Relaxed surfaces of As3Ac2AgCa (R3m)

Miller indices refer to the conventional cell with roughly a = 4.6 Å, c = 33.0 Å. A slab's termination, or an adsorbate's site, needn't be the most stable one. Unless it was free, the lattice is the bulk crystal's, which may come from another functional.

A (01-15) slab (8 Ac, 4 Ag, 12 As and 4 Ca atoms), relaxed in r2SCAN+rVV10 with the first 12 atoms held:
28
Lattice="4.5455 0 0 2.2728 13.1641 0 0 0 28.2422" pbc="T T F"
As 4.546 0.536 11.832
Ac 4.546 11.389 12.017
As 2.273 9.175 12.258
Ac 4.546 6.871 12.447
As 2.273 4.724 12.726
Ag 4.546 3.466 13.517
Ca 4.546 0.303 14.726
As 4.546 11.738 15.245
Ac 2.273 9.427 15.43
As 4.546 7.213 15.671
Ac 2.273 4.909 15.86
As 4.546 2.762 16.139
Ca 4.545 4.146 8.134
As 2.273 2.441 8.399
Ac 4.546 0.165 8.72
As 4.545 11.143 8.849
Ac 2.273 8.896 9.149
As 4.546 6.748 9.254
Ag 2.273 5.513 10.134
Ca 2.273 2.279 11.319
Ag 2.273 1.486 16.972
Ca 4.545 11.458 18.136
As 2.273 9.74 18.619
Ac 4.546 7.479 18.802
As 2.273 5.272 19.006
Ac 4.545 2.996 19.201
As 2.273 0.843 19.585
Ag 2.273 12.795 19.694

A (01-18) slab (8 Ac, 4 Ag, 12 As and 4 Ca atoms), relaxed in r2SCAN+rVV10 with the first 14 atoms held:
28
Lattice="4.5455 0 0 0 15.5063 0 0 0 25.595" pbc="T T F"
As 2.273 3.011 10.797
Ac 0 5.167 10.997
Ag 0 1.61 11.291
As 2.273 7.456 11.32
Ac 0 9.668 11.572
Ca 0 13.765 11.774
As 2.273 11.964 11.9
As 0 0.346 13.695
Ac 2.273 2.502 13.895
As 0 4.791 14.217
Ag 2.273 14.451 14.188
Ac 2.273 7.003 14.469
Ca 2.273 11.1 14.672
As 0 9.299 14.798
As 0 5.783 7.945
Ac 2.273 7.877 8.184
As 0 10.208 8.475
Ag 2.273 4.565 8.55
Ac 2.273 12.342 8.782
Ca 2.273 0.919 8.886
As 0 14.687 9.02
Ag 0 11.994 16.532
As 2.273 13.2 16.674
Ac 0 15.431 16.731
As 2.273 2.142 17.078
Ac 0 4.358 17.295
As 2.273 6.617 17.633
Ca 0 8.387 17.552

A (0001) slab (2 Ac, 1 Ag, 3 As and 1 Ca atoms), relaxed in r2SCAN+rVV10 with the first 2 atoms held:
7
Lattice="4.5455 0 0 -2.2728 3.9366 0 0 0 25.0732" pbc="T T F"
As 0 0 12.223
Ac 2.273 1.312 14.021
Ag 0 0 8.09
As 2.273 1.312 8.502
Ac 0 2.624 10.248
As 0 2.624 16.068
Ca 0 0 17.204
